Relaxed structures from a DFT study of Be on Si's site in SiC (P63mc)

They can include metastable forms and reference structures, such as a clean host or a free molecule. Learned potentials proposed many of the starting structures, and made any amorphous part.

A periodic cell (BeC48Si47, charge -1, atomic moments summing to 0.6 μB), relaxed in r2SCAN:
96
Lattice="0 0 10.0772 9.2335 5.3309 0 0 10.6619 0" pbc="T T T"
Si 1.535 2.662 0.042
Si 4.614 2.667 0.002
Si 0.002 5.323 0.002
Si 3.078 5.327 0.003
Si 9.232 5.341 0.021
Si 1.536 8.001 -0.001
Si 4.618 7.997 0
Si 7.705 7.987 0.017
Si 3.072 10.667 0.002
Si 6.158 10.657 -0.001
Si 7.697 13.327 0.001
C 1.537 2.667 1.889
C 0.005 5.327 1.886
C 3.075 5.337 1.889
C 6.149 5.325 1.884
C 1.532 8.007 1.887
C 4.61 7.998 1.887
C 7.659 7.994 1.868
C 6.159 10.65 1.887
C 3.075 10.668 1.886
C 4.618 13.32 1.889
C 7.691 13.319 1.887
C 9.21 15.972 1.87
Si 3.044 1.794 2.515
Si 1.54 4.407 2.514
Si 4.615 4.441 2.517
Si 7.706 4.458 2.515
Si 3.076 7.111 2.52
Si 6.175 7.103 2.518
Si 7.721 9.74 2.523
Si 1.518 9.812 2.52
Si 4.612 9.774 2.518
Si 6.158 12.434 2.52
Si 9.232 12.436 2.517
Be 0.058 1.798 2.567
C 0.003 1.781 4.418
C 3.076 1.778 4.413
C 1.54 4.442 4.413
C 4.614 4.441 4.412
C 7.693 4.443 4.411
C 0 7.108 4.412
C 3.077 7.11 4.413
C 6.156 7.106 4.413
C 1.536 9.779 4.413
C 4.616 9.774 4.413
C 7.698 9.77 4.415
C 6.156 12.437 4.413
Si 1.51 2.65 5.025
Si 4.61 2.662 5.034
Si 0.003 5.326 5.035
Si 3.072 5.327 5.034
Si 6.157 5.331 5.032
Si 9.228 5.367 5.021
Si 1.537 8.004 5.033
Si 4.622 7.995 5.034
Si 7.723 7.975 5.023
Si 3.073 10.667 5.034
Si 6.16 10.656 5.034
Si 7.695 13.332 5.033
C 1.544 2.668 6.929
C 0.002 5.329 6.926
C 3.077 5.331 6.924
C 6.153 5.329 6.923
C 1.539 7.998 6.923
C 4.616 7.996 6.924
C 7.692 7.996 6.926
C -0.001 10.659 6.924
C 3.077 10.664 6.925
C 6.157 10.66 6.924
C 4.617 13.326 6.924
C 7.694 13.326 6.923
Si 1.534 0.893 7.561
Si 0.003 3.548 7.561
Si 3.075 3.552 7.561
Si 1.539 6.221 7.556
Si 4.617 6.219 7.555
Si 7.697 6.219 7.555
Si -0.001 8.89 7.554
Si 3.078 8.887 7.555
Si 6.16 8.88 7.555
Si 4.618 11.549 7.556
Si 7.697 11.549 7.555
Si 6.156 14.214 7.555
C 3.08 3.555 9.45
C 4.617 6.22 9.45
C 7.692 6.216 9.446
C -0.001 8.883 9.445
C 6.154 8.884 9.447
C 6.157 14.214 9.45
C 1.538 0.891 9.453
C 0.003 3.552 9.453
C 1.54 6.221 9.452
C 3.078 8.887 9.451
C 4.618 11.549 9.452
C 7.697 11.548 9.451
Si 6.157 5.331 10.076

A periodic cell (BeC48Si47, charge +1, atomic moments summing to 0.6 μB), relaxed in r2SCAN:
96
Lattice="0 0 10.0772 9.2335 5.3309 0 0 10.6619 0" pbc="T T T"
Si 0.009 0.024 0.013
Si 1.547 2.67 0.015
Si 7.722 7.991 0.005
C 1.524 2.66 1.871
C 0.001 5.331 1.875
C 3.071 5.33 1.874
C 6.15 5.327 1.879
C 1.535 7.999 1.877
C 4.611 7.999 1.878
C 7.647 8.016 1.869
C 3.076 10.664 1.875
C 6.152 10.659 1.876
C 4.61 13.322 1.874
C 7.692 13.322 1.88
C 9.222 15.96 1.877
Si 3.056 1.786 2.505
Si 1.538 4.419 2.504
Si 4.617 4.443 2.514
Si 7.701 4.46 2.524
Si 0.001 7.112 2.517
Si 3.084 7.108 2.519
Si 6.174 7.1 2.525
Si 1.539 9.799 2.524
Si 4.621 9.772 2.517
Si 7.72 9.764 2.524
Si 6.159 12.443 2.52
Be 0.096 1.8 2.558
C 3.074 1.775 4.399
C 1.535 4.441 4.397
C 4.612 4.44 4.403
C 7.686 4.437 4.411
C 3.074 7.107 4.406
C 6.146 7.103 4.411
C 9.216 7.097 4.413
C 1.535 9.773 4.41
C 4.614 9.772 4.407
C 7.693 9.771 4.409
C 6.153 12.437 4.407
C 9.23 12.437 4.407
Si 1.52 2.656 5.001
Si 4.607 2.662 5.029
Si 3.069 5.325 5.029
Si 6.147 5.326 5.035
Si 9.221 5.341 5.021
Si 1.532 7.997 5.034
Si 4.612 7.994 5.034
Si 7.697 7.982 5.018
Si 3.071 10.663 5.031
Si 6.152 10.658 5.032
Si 9.232 10.658 5.03
Si 7.69 13.326 5.035
C 1.533 2.662 6.908
C 0.001 5.329 6.917
C 3.076 5.331 6.913
C 6.153 5.329 6.919
C 9.232 5.33 6.923
C 1.538 7.997 6.92
C 4.615 7.996 6.92
C 7.694 7.994 6.919
C 3.076 10.663 6.917
C 6.157 10.66 6.919
C 4.616 13.325 6.913
C 7.695 13.325 6.921
Si 1.537 0.89 7.549
Si 0.001 3.552 7.547
Si 3.076 3.552 7.54
Si 6.153 3.552 7.549
Si 1.538 6.219 7.547
Si 4.614 6.217 7.548
Si 3.077 8.886 7.548
Si 6.157 8.881 7.546
Si 4.616 11.549 7.546
Si 7.696 11.549 7.548
Si 7.691 6.217 7.551
Si 9.231 14.218 7.551
C 1.544 0.892 9.445
C 0.007 3.557 9.442
C 3.08 3.555 9.43
C 6.159 3.555 9.442
C 1.542 6.223 9.441
C 4.62 6.22 9.441
C 7.696 6.219 9.445
C 0.003 8.889 9.448
C 3.083 8.887 9.443
C 6.16 8.884 9.445
C 4.621 11.55 9.44
C 7.699 11.552 9.442
Si 4.619 2.668 10.066
Si 0.007 5.335 10.067
Si 3.082 5.331 10.066
Si 6.16 5.332 10.072
Si 1.546 8.003 10.069
Si 4.625 7.995 10.071
Si 3.084 10.665 10.067
Si 6.165 10.664 10.068
Si 7.698 13.334 10.073

A periodic cell (BeC48Si47, charge +1, atomic moments summing to 1.8 μB), relaxed in r2SCAN:
96
Lattice="0 0 10.0772 9.2335 5.3309 0 0 10.6619 0" pbc="T T T"
Si 0.003 0.013 0.008
Si 1.52 2.653 0.001
Si 7.707 7.991 0.01
C 1.563 2.678 1.881
C 4.609 2.662 1.879
C 3.072 5.325 1.879
C 6.153 5.329 1.877
C 1.539 7.992 1.879
C 4.614 7.995 1.879
C 7.687 8.009 1.881
C 0.009 10.644 1.877
C 3.079 10.657 1.878
C 6.151 10.664 1.879
C 9.229 10.665 1.878
C 7.693 13.327 1.878
Be 9.193 7.099 2.442
Si 1.521 4.439 2.524
Si 4.619 4.442 2.515
Si 7.705 4.463 2.513
Si 3.081 7.108 2.518
Si 6.179 7.106 2.512
Si 1.536 9.785 2.512
Si 4.621 9.768 2.515
Si 7.703 9.763 2.512
Si 3.069 12.425 2.524
Si 6.159 12.44 2.517
Si 9.232 12.444 2.514
C 1.539 4.45 4.411
C 4.617 4.443 4.405
C -0.001 7.108 4.407
C 3.077 7.108 4.409
C 6.151 7.106 4.404
C 1.544 9.769 4.404
C 4.616 9.773 4.407
C 7.691 9.781 4.403
C 3.083 12.436 4.411
C 6.154 12.439 4.408
C 7.691 15.101 4.404
C 0.004 1.78 4.465
Si 1.548 2.671 5.016
Si 4.617 2.668 5.033
Si 3.08 5.331 5.033
Si 6.155 5.331 5.032
Si 1.537 7.996 5.032
Si 4.616 7.996 5.032
Si 7.686 8.005 5.007
Si 0.003 10.652 5.008
Si 3.079 10.66 5.034
Si 6.153 10.662 5.032
Si 9.23 10.664 5.033
Si 7.693 13.327 5.03
C 0.002 0.005 6.914
C 1.537 2.664 6.92
C 4.615 2.664 6.92
C 3.076 5.331 6.92
C 6.156 5.331 6.918
C 1.539 7.997 6.919
C 4.616 7.995 6.919
C 7.701 7.994 6.914
C 3.079 10.66 6.919
C 6.155 10.661 6.919
C 9.232 10.663 6.919
C 7.693 13.328 6.918
Si 0 3.556 7.548
Si 3.077 3.554 7.548
Si 6.153 3.555 7.55
Si 4.616 6.217 7.55
Si 7.694 6.218 7.548
Si 6.156 8.883 7.544
Si 1.542 11.549 7.548
Si 7.694 11.552 7.55
Si 9.231 14.216 7.544
Si 1.537 6.22 7.551
Si 3.079 8.884 7.551
Si 4.617 11.549 7.551
C 6.153 3.553 9.444
C 1.537 6.222 9.444
C 4.616 6.217 9.444
C 7.695 6.219 9.444
C 0 8.887 9.441
C 3.08 8.885 9.444
C 6.158 8.882 9.442
C 9.232 8.887 9.444
C 1.542 11.547 9.443
C 4.619 11.546 9.444
C 7.696 11.551 9.444
C 3.075 3.552 9.451
Si 0.002 5.333 10.07
Si 3.074 5.333 10.072
Si 6.157 5.331 10.07
Si 1.542 8.001 10.07
Si 4.621 7.994 10.071
Si 3.082 10.661 10.07
Si 6.161 10.66 10.07
Si 4.617 13.322 10.072
Si 7.695 13.33 10.069

A periodic cell (BeC92Si91, charge -2), relaxed in r2SCAN:
184
Lattice="1.5389 7.9964 10.0772 10.7724 7.9964 0 -9.2335 10.6619 0" pbc="T T T"
Si -1.534 2.66 0.05
Si -3.078 5.324 0.005
Si -0.001 5.319 0.007
Si 3.076 5.326 0.005
Si 6.156 5.331 0.002
Si -4.619 7.998 0.002
Si -1.539 7.992 0.001
Si 1.538 7.994 0.001
Si 4.618 7.997 0.002
Si 7.702 7.999 0.007
Si -6.164 10.668 0.007
Si -3.08 10.664 0
Si 3.077 10.663 -0.001
Si 6.16 10.663 0.005
Si -4.622 13.33 0.005
Si 4.617 13.328 0.001
Si 0.004 15.994 0.003
Si 3.074 15.996 0.004
Si 1.538 18.663 0.05
Si 1.533 2.661 0.05
C 1.552 2.673 1.887
C -0.001 5.329 1.889
C 3.079 5.337 1.891
C -4.617 8 1.89
C -1.539 7.996 1.89
C 1.537 7.996 1.889
C 4.617 7.997 1.89
C 7.696 7.996 1.89
C -6.158 10.663 1.89
C -3.079 10.66 1.889
C -0.001 10.659 1.888
C 3.075 10.661 1.888
C 6.15 10.658 1.891
C 9.22 10.669 1.887
C -4.612 13.324 1.891
C -1.539 13.323 1.889
C 1.538 13.325 1.888
C 4.618 13.326 1.889
C 7.694 13.333 1.891
C -3.078 15.992 1.889
C -0.006 15.988 1.89
C 3.083 15.989 1.89
C 1.538 18.642 1.887
Si -1.533 4.398 2.509
Si 1.533 4.399 2.508
Si -3.079 7.104 2.519
Si -0.001 7.096 2.52
Si 3.078 7.104 2.52
Si 6.165 7.112 2.517
Si -4.628 9.78 2.518
Si -1.541 9.772 2.52
Si 1.539 9.771 2.521
Si 4.62 9.774 2.518
Si 7.735 9.788 2.508
Be 10.77 9.773 2.522
Si -3.082 12.44 2.518
Si -0.001 12.438 2.518
Si 3.078 12.439 2.517
Si 6.161 12.435 2.515
Si -6.197 12.455 2.508
Si -4.621 15.101 2.516
Si -1.536 15.105 2.517
Si 1.539 15.11 2.513
Si 4.614 15.107 2.517
Si 0.034 17.795 2.507
Si 3.042 17.796 2.507
C 1.539 4.44 4.413
C -0.002 7.105 4.417
C 3.078 7.108 4.416
C -4.62 9.774 4.415
C -1.541 9.772 4.416
C 1.538 9.773 4.416
C 4.617 9.774 4.415
C 7.695 9.773 4.412
C -6.158 12.439 4.412
C -3.079 12.438 4.415
C 0 12.438 4.413
C 3.077 12.44 4.413
C 6.156 12.438 4.413
C 9.232 12.436 4.413
C -4.617 15.104 4.414
C -1.539 15.103 4.414
C 1.538 15.104 4.411
C 4.616 15.104 4.414
C 7.692 15.104 4.416
C -3.076 17.77 4.414
C 0.001 17.769 4.411
C 3.075 17.769 4.411
C 1.538 20.433 4.433
Si 0 5.318 5.032
Si -1.539 7.993 5.04
Si 1.537 7.993 5.041
Si 4.618 7.996 5.039
Si 9.268 10.64 5.015
Si -3.082 10.662 5.038
Si -0.001 10.661 5.042
Si 3.079 10.662 5.041
Si 6.165 10.658 5.035
Si -4.628 13.324 5.033
Si -1.541 13.328 5.038
Si 1.539 13.33 5.039
Si 4.619 13.327 5.038
Si 7.702 13.32 5.035
Si -6.164 15.986 5.035
Si -3.079 15.993 5.036
Si 0.001 16.002 5.034
Si 3.074 16.002 5.034
Si 6.154 15.994 5.037
Si -1.53 18.663 5.031
Si 1.538 18.698 5.015
Si 4.605 18.663 5.03
Si 3.041 21.302 5.014
C 1.539 7.994 6.928
C -3.079 10.662 6.926
C -0.001 10.66 6.928
C 3.077 10.661 6.927
C 6.154 10.662 6.926
C -4.615 13.329 6.926
C -1.539 13.327 6.926
C 1.538 13.324 6.927
C 4.615 13.329 6.926
C 7.692 13.327 6.928
C 10.772 13.325 6.926
C -6.153 15.993 6.926
C -3.076 15.994 6.927
C 0 15.991 6.927
C 3.077 15.992 6.927
C 6.154 15.993 6.928
C 9.233 15.991 6.929
C -4.618 18.659 6.928
C -1.538 18.659 6.927
C 1.539 18.652 6.929
C 4.616 18.659 6.926
C -0.006 21.326 6.929
C 3.084 21.326 6.928
Si 0.002 8.883 7.571
Si 3.075 8.885 7.571
Si -1.539 11.55 7.564
Si 1.539 11.546 7.571
Si 4.617 11.55 7.564
Si 7.698 11.547 7.558
Si -3.078 14.217 7.559
Si 0.001 14.216 7.56
Si 3.075 14.216 7.56
Si 6.155 14.215 7.56
Si 9.235 14.212 7.56
Si -7.696 16.877 7.564
Si -4.618 16.882 7.56
Si -1.536 16.884 7.557
Si 1.538 16.886 7.556
Si 4.613 16.884 7.557
Si 7.695 16.881 7.561
Si -3.077 19.548 7.559
Si 0.005 19.549 7.553
Si 3.072 19.55 7.552
Si 6.153 19.548 7.557
Si 1.539 22.205 7.554
Si 4.613 22.21 7.557
C -1.54 11.549 9.448
C 4.616 11.551 9.449
C 3.078 24.876 9.448
C 3.075 8.886 9.456
C 1.538 11.546 9.456
C -3.077 14.218 9.453
C -0.001 14.214 9.454
C 3.076 14.215 9.454
C 6.155 14.217 9.454
C 9.233 14.215 9.454
C -4.616 16.883 9.454
C -1.538 16.882 9.454
C 1.538 16.879 9.455
C 4.616 16.882 9.453
C 7.695 16.881 9.454
C 10.774 16.881 9.456
C -3.079 19.547 9.454
C 0 19.546 9.454
C 3.078 19.547 9.453
C 6.155 19.547 9.453
C -1.54 22.213 9.455
C 1.539 22.211 9.453
C 4.62 22.213 9.454
Si 1.539 18.658 10.074
Si 0 21.325 10.076
Si 3.079 21.326 10.074

A periodic cell (BeC48Si47, charge +1, net moment 3 μB), relaxed in HSE06:
96
Lattice="0 0 10.0772 9.2335 5.3309 0 0 10.6619 0" pbc="T T T"
C 1.587 2.693 1.856
C 4.608 2.662 1.878
C 3.071 5.326 1.878
C 6.152 5.328 1.879
C 1.537 7.997 1.88
C 4.614 7.995 1.88
C 7.679 8.015 1.875
C 0.009 10.638 1.873
C 3.082 10.656 1.88
C 6.154 10.661 1.88
C 9.23 10.669 1.879
C 7.693 13.327 1.879
Be 9.177 7.086 2.443
Si 4.616 4.441 2.517
Si 1.52 4.456 2.529
Si 7.697 4.459 2.519
Si 3.08 7.111 2.522
Si 6.172 7.101 2.518
Si 1.546 9.786 2.52
Si 4.625 9.766 2.517
Si 7.709 9.772 2.519
Si 3.081 12.415 2.529
Si 6.161 12.439 2.521
Si 9.232 12.449 2.517
C 4.617 4.442 4.406
C 1.538 4.45 4.409
C 3.076 7.109 4.409
C 6.149 7.106 4.405
C 1.544 9.769 4.407
C 4.615 9.772 4.408
C 7.691 9.779 4.406
C 3.084 12.435 4.41
C 6.154 12.437 4.408
C 9.232 12.439 4.408
C 7.691 15.099 4.405
C 0 1.777 4.474
Si 1.555 2.675 5.015
Si 4.62 2.667 5.034
Si 3.081 5.333 5.034
Si 6.154 5.33 5.035
Si 1.536 7.993 5.035
Si 4.613 7.995 5.034
Si 7.676 8.006 5.014
Si -0.001 10.641 5.014
Si 3.079 10.658 5.038
Si 6.151 10.662 5.035
Si 9.229 10.664 5.037
Si 7.691 13.324 5.033
C 0.002 0.002 6.914
C 1.538 2.665 6.915
C 3.075 5.334 6.919
C 6.155 5.33 6.919
C 1.538 7.996 6.921
C 4.614 7.994 6.92
C 7.698 7.995 6.914
C 3.08 10.659 6.922
C 6.155 10.66 6.921
C 9.232 10.665 6.921
C 4.617 13.325 6.92
C 7.692 13.326 6.919
Si 0 3.557 7.54
Si 3.082 3.557 7.543
Si 7.694 6.218 7.543
Si 6.153 8.882 7.545
Si 1.542 11.548 7.54
Si 9.23 14.213 7.545
Si 6.154 3.554 7.551
Si 1.537 6.221 7.553
Si 4.617 6.217 7.551
Si 3.077 8.882 7.553
Si 4.618 11.549 7.553
Si 7.692 11.551 7.552
C -0.001 3.556 9.438
C 3.078 3.554 9.446
C 6.154 3.553 9.446
C 1.537 6.224 9.447
C 4.616 6.218 9.446
C 7.697 6.22 9.442
C 0 8.887 9.444
C 3.081 8.886 9.446
C 6.157 8.882 9.444
C 1.542 11.548 9.437
C 4.619 11.546 9.447
C 7.696 11.551 9.446
Si 1.524 2.656 10.048
Si 0.005 0.013 10.07
Si 0.001 5.335 10.067
Si 3.073 5.333 10.068
Si 6.156 5.331 10.067
Si 1.541 8.003 10.07
Si 4.62 7.994 10.07
Si 7.708 7.993 10.072
Si 3.082 10.661 10.068
Si 6.162 10.66 10.069
Si 4.616 13.322 10.068
Si 7.694 13.33 10.069

A periodic cell (BeC48Si47), relaxed in HSE06:
96
Lattice="0 0 10.0772 9.2335 5.3309 0 0 10.6619 0" pbc="T T T"
Si 0.005 0.008 0.019
Si 1.534 2.654 0.026
C 7.511 8.091 1.803
C 1.517 2.666 1.886
C 0.007 5.336 1.88
C 3.071 5.332 1.883
C 6.147 5.321 1.879
C 9.21 5.342 1.873
C 1.534 8.007 1.878
C 4.602 8.004 1.875
C 3.072 10.667 1.878
C 6.147 10.657 1.874
C 4.61 13.318 1.878
C 7.691 13.328 1.883
Si 3.055 1.786 2.51
Si 1.538 4.409 2.514
Si 4.609 4.437 2.514
Si 7.713 4.46 2.512
Si -0.001 7.114 2.514
Si 3.07 7.1 2.519
Si 6.137 7.072 2.534
Si 1.527 9.792 2.512
Si 4.613 9.773 2.517
Si 7.727 9.797 2.538
Si 6.161 12.448 2.52
Be 0.272 1.651 2.635
C 0.005 1.78 4.397
C 3.075 1.778 4.405
C 1.538 4.444 4.409
C 4.613 4.441 4.407
C 7.692 4.442 4.407
C -0.001 7.11 4.407
C 3.075 7.109 4.408
C 6.154 7.104 4.41
C 1.536 9.776 4.404
C 4.617 9.773 4.408
C 7.698 9.774 4.411
C 6.155 12.439 4.407
Si 1.517 2.659 5.021
Si 4.609 2.663 5.031
Si 0.007 5.333 5.033
Si 3.072 5.328 5.032
Si 6.155 5.323 5.032
Si 9.228 5.354 5.015
Si 1.536 8.003 5.03
Si 4.616 7.995 5.031
Si 7.725 7.978 5.009
Si 3.073 10.666 5.029
Si 6.156 10.662 5.031
Si 7.695 13.332 5.032
C 1.542 2.666 6.919
C 4.616 2.665 6.919
C 0 5.333 6.919
C 3.077 5.33 6.92
C 6.154 5.329 6.918
C 1.539 7.998 6.919
C 4.617 7.994 6.918
C 7.696 7.995 6.91
C 0.001 10.661 6.915
C 3.078 10.662 6.918
C 6.157 10.662 6.918
C 7.695 13.328 6.919
Si 0.007 3.553 7.544
Si 4.615 6.216 7.548
Si 7.698 6.214 7.541
Si 3.078 8.886 7.547
Si 6.161 8.881 7.532
Si 4.617 11.55 7.548
Si 7.697 11.553 7.549
Si 6.155 14.214 7.549
Si 1.538 0.891 7.551
Si 3.075 3.552 7.554
Si 1.54 6.221 7.551
Si 0 8.889 7.551
C 0.006 3.555 9.44
C 3.074 3.552 9.445
C 6.156 3.554 9.446
C 1.539 6.221 9.447
C 4.616 6.219 9.444
C 7.696 6.214 9.435
C 0 8.89 9.442
C 3.079 8.886 9.443
C 6.15 8.888 9.435
C 1.541 11.55 9.444
C 4.619 11.549 9.444
C 7.697 11.552 9.445
Si 7.713 7.984 10.026
Si 4.612 2.666 10.067
Si 0.001 5.33 10.068
Si 3.075 5.326 10.072
Si 6.155 5.331 10.067
Si 1.536 8.001 10.067
Si 4.615 7.993 10.064
Si 3.075 10.664 10.068
Si 6.16 10.662 10.063
Si 7.697 13.332 10.071

A periodic cell (BeC48Si47, charge -1, net moment 1 μB), relaxed in HSE06:
96
Lattice="0 0 10.0772 9.2335 5.3309 0 0 10.6619 0" pbc="T T T"
Si 0.006 0.01 0.037
Si 1.532 2.658 0.034
Si 4.61 2.667 0.002
Si 0 5.331 0
Si 3.076 5.326 0.003
Si 6.159 5.332 0
Si 1.533 8.001 0.002
Si 4.617 7.997 0
Si 3.071 10.664 0.002
Si 6.155 10.664 0.001
Si 7.698 13.332 0.003
C 7.566 8.069 1.835
C 1.53 2.667 1.887
C 0.003 5.337 1.888
C 3.075 5.331 1.892
C 6.152 5.324 1.888
C 1.542 8.001 1.889
C 4.608 7.996 1.889
C 3.076 10.662 1.886
C 6.152 10.662 1.889
C 4.613 13.32 1.889
C 7.689 13.326 1.891
C 9.23 15.989 1.886
Si 3.044 1.787 2.51
Si 1.532 4.405 2.515
Si 4.612 4.436 2.516
Si 7.723 4.463 2.514
Si 0.001 7.114 2.515
Si 3.068 7.104 2.518
Si 6.15 7.09 2.529
Si 1.514 9.793 2.511
Si 4.61 9.774 2.519
Si 7.709 9.783 2.528
Si 6.152 12.442 2.518
Be 0.19 1.673 2.601
C 0.001 1.776 4.408
C 3.075 1.776 4.411
C 1.54 4.443 4.415
C 4.617 4.44 4.414
C 0 7.108 4.413
C 3.077 7.107 4.414
C 6.152 7.105 4.415
C 1.536 9.772 4.413
C 4.615 9.771 4.415
C 7.694 9.775 4.415
C 6.152 12.436 4.414
C 7.693 15.102 4.415
Si 1.513 2.653 5.019
Si 4.609 2.662 5.035
Si 0.004 5.328 5.034
Si 3.076 5.326 5.035
Si 6.16 5.328 5.035
Si 9.23 5.359 5.017
Si 1.538 8.001 5.034
Si 4.618 7.994 5.036
Si 7.725 7.978 5.011
Si 3.07 10.665 5.031
Si 6.156 10.658 5.036
Si 7.694 13.33 5.032
C 1.543 2.667 6.923
C 4.617 2.666 6.926
C 3.08 5.331 6.926
C 6.159 5.332 6.927
C 1.539 7.993 6.926
C 4.617 7.996 6.926
C 7.692 7.999 6.919
C 0.002 10.656 6.921
C 3.076 10.66 6.925
C 6.153 10.665 6.926
C 9.232 10.663 6.924
C 7.694 13.327 6.924
Si 6.16 8.885 7.55
Si 1.534 0.891 7.558
Si 0.006 3.55 7.554
Si 3.074 3.552 7.56
Si 6.157 3.554 7.557
Si 1.54 6.216 7.557
Si 4.619 6.218 7.558
Si 7.706 6.219 7.554
Si 0.001 8.888 7.558
Si 3.077 8.885 7.557
Si 4.613 11.552 7.558
Si 7.695 11.551 7.557
C 0.004 3.558 9.448
C 7.697 6.22 9.449
C 0 8.889 9.449
C 6.153 8.889 9.446
C 1.542 0.89 9.45
C 3.076 3.554 9.45
C 6.155 3.553 9.453
C 1.542 6.222 9.452
C 4.618 6.22 9.454
C 3.079 8.884 9.453
C 4.617 11.55 9.453
C 7.695 11.552 9.453
Si 7.707 7.993 10.059

A periodic cell (BeC48Si47, charge -2), relaxed in HSE06:
96
Lattice="0 0 10.0772 9.2335 5.3309 0 0 10.6619 0" pbc="T T T"
Si 0 0.007 0.048
Si 1.532 2.661 0.047
Si 4.614 2.668 0.006
Si 0 5.322 0.006
Si 3.079 5.326 0.006
Si 6.164 5.336 0.006
Si 1.534 7.997 0.006
Si 4.621 7.999 0.006
Si 7.702 7.992 0.048
Si 3.07 10.666 0.006
Si 6.154 10.657 0.007
Si 7.699 13.329 0.006
C 1.542 2.667 1.89
C 3.077 5.334 1.892
C 6.157 5.332 1.889
C 1.541 7.992 1.892
C 4.612 7.995 1.892
C 7.691 7.998 1.89
C -0.001 10.655 1.889
C 3.074 10.662 1.889
C 6.153 10.665 1.893
C 9.232 10.659 1.889
C 4.619 13.324 1.892
C 7.69 13.324 1.892
Si 3.036 1.792 2.506
Si 1.531 4.399 2.506
Si 4.618 4.443 2.512
Si 7.726 4.467 2.506
Si 3.076 7.107 2.514
Si 6.193 7.123 2.506
Be 9.226 7.107 2.522
Si 7.698 9.731 2.506
Si 1.503 9.797 2.506
Si 4.61 9.775 2.512
Si 6.153 12.437 2.514
Si 9.231 12.433 2.512
C 3.075 1.777 4.411
C 1.539 4.44 4.41
C 4.616 4.442 4.412
C 7.695 4.443 4.41
C -0.001 7.107 4.412
C 3.078 7.108 4.413
C 6.157 7.109 4.41
C 9.232 7.107 4.419
C 1.536 9.773 4.41
C 4.616 9.774 4.413
C 7.694 9.771 4.41
C 6.155 12.439 4.413
Si 0 0.04 5.013
Si 1.504 2.645 5.014
Si 4.61 2.662 5.03
Si 0.001 5.323 5.028
Si 3.072 5.327 5.03
Si 6.162 5.335 5.027
Si 1.538 8.003 5.03
Si 4.624 7.994 5.03
Si 7.729 7.977 5.014
Si 3.071 10.665 5.028
Si 6.162 10.658 5.03
Si 7.696 13.335 5.03
C 1.544 2.668 6.924
C 4.617 2.666 6.923
C 0 5.328 6.923
C 3.079 5.331 6.923
C 6.158 5.332 6.923
C 1.538 7.994 6.923
C 4.616 7.997 6.923
C 7.69 7.999 6.924
C 0 10.655 6.924
C 3.075 10.662 6.923
C 6.154 10.662 6.923
C 7.694 13.326 6.923
Si 1.532 0.893 7.563
Si 0.001 3.545 7.563
Si 3.074 3.552 7.561
Si 6.157 3.556 7.556
Si 1.539 6.217 7.557
Si 4.62 6.22 7.557
Si 7.703 6.224 7.563
Si 0.001 8.889 7.56
Si 3.077 8.886 7.557
Si 6.161 8.882 7.56
Si 7.696 11.549 7.557
Si 4.615 11.551 7.556
C 3.08 3.554 9.448
C 0.001 8.884 9.448
C 6.157 8.886 9.448
C 1.538 0.89 9.454
C 0.001 3.552 9.454
C 6.158 3.555 9.451
C 1.541 6.218 9.452
C 4.619 6.221 9.452
C 7.699 6.221 9.454
C 3.078 8.884 9.452
C 7.694 11.55 9.451
C 4.617 11.552 9.451

A periodic cell (BeC48Si47, charge -1, net moment 1 μB), relaxed in HSE06:
96
Lattice="0 0 10.0772 9.2335 5.3309 0 0 10.6619 0" pbc="T T T"
Si 1.532 2.667 0.036
Si 4.612 2.668 0.003
Si 0.001 5.324 0.001
Si 3.077 5.327 0.001
Si 1.54 7.999 -0.001
Si 4.621 7.998 0.001
Si 7.701 7.997 0.031
Si 3.077 10.666 0
Si 6.157 10.657 -0.001
C 9.229 15.865 1.842
C 1.545 2.658 1.886
C 3.071 5.333 1.888
C 6.146 5.332 1.886
C 1.535 7.996 1.888
C 4.611 7.995 1.889
C 7.684 7.985 1.879
C 3.085 10.665 1.887
C 6.159 10.662 1.887
C 9.232 10.657 1.886
C 4.62 13.324 1.89
C 7.694 13.32 1.887
Si 3.049 1.792 2.514
Si 1.532 4.407 2.51
Si 4.61 4.441 2.517
Si 7.674 4.449 2.53
Si 3.08 7.107 2.52
Si 6.181 7.119 2.512
Si 7.7 9.737 2.509
Si 1.556 9.789 2.534
Si 4.62 9.772 2.516
Si 6.152 12.436 2.519
Si 9.231 12.431 2.519
Be 0.008 1.952 2.588
C 0.001 1.772 4.42
C 3.078 1.776 4.414
C 1.537 4.438 4.411
C 4.612 4.44 4.414
C 7.691 4.441 4.418
C 3.075 7.107 4.414
C 6.153 7.106 4.412
C 1.54 9.775 4.42
C 4.617 9.772 4.413
C 7.694 9.768 4.41
C 6.156 12.436 4.414
C 9.232 12.438 4.414
Si 1.515 2.647 5.021
Si 4.612 2.662 5.035
Si -0.001 5.322 5.031
Si 3.07 5.326 5.033
Si 6.152 5.334 5.033
Si 9.232 5.362 5.021
Si 1.537 7.998 5.036
Si 4.62 7.994 5.033
Si 7.717 7.976 5.017
Si 3.08 10.666 5.035
Si 6.162 10.656 5.032
Si 7.694 13.328 5.036
C 1.542 2.667 6.926
C 4.617 2.665 6.925
C 0 5.329 6.924
C 3.076 5.33 6.924
C 6.154 5.33 6.924
C 1.539 7.997 6.927
C 4.616 7.996 6.923
C 7.691 7.997 6.922
C 0 10.659 6.925
C 3.079 10.662 6.926
C 6.157 10.661 6.923
C 7.695 13.327 6.926
Si 1.538 0.893 7.556
Si 0 3.548 7.559
Si 3.075 3.551 7.559
Si 6.155 3.555 7.556
Si 1.538 6.218 7.556
Si 4.616 6.219 7.555
Si 7.696 6.224 7.554
Si 0.001 8.89 7.553
Si 3.081 8.886 7.556
Si 6.16 8.882 7.557
Si 7.697 11.549 7.555
Si 4.62 11.55 7.556
C 1.545 0.894 9.45
C 3.079 3.554 9.448
C 7.691 6.223 9.448
C 0.001 8.883 9.45
C 6.157 8.885 9.446
C 0.002 3.554 9.451
C 6.157 3.554 9.451
C 1.54 6.222 9.451
C 4.616 6.221 9.451
C 3.08 8.887 9.451
C 4.62 11.552 9.451
C 7.697 11.55 9.451
Si 0 0.02 10.062
Si 6.157 5.333 10.076
Si 7.694 13.327 10.076
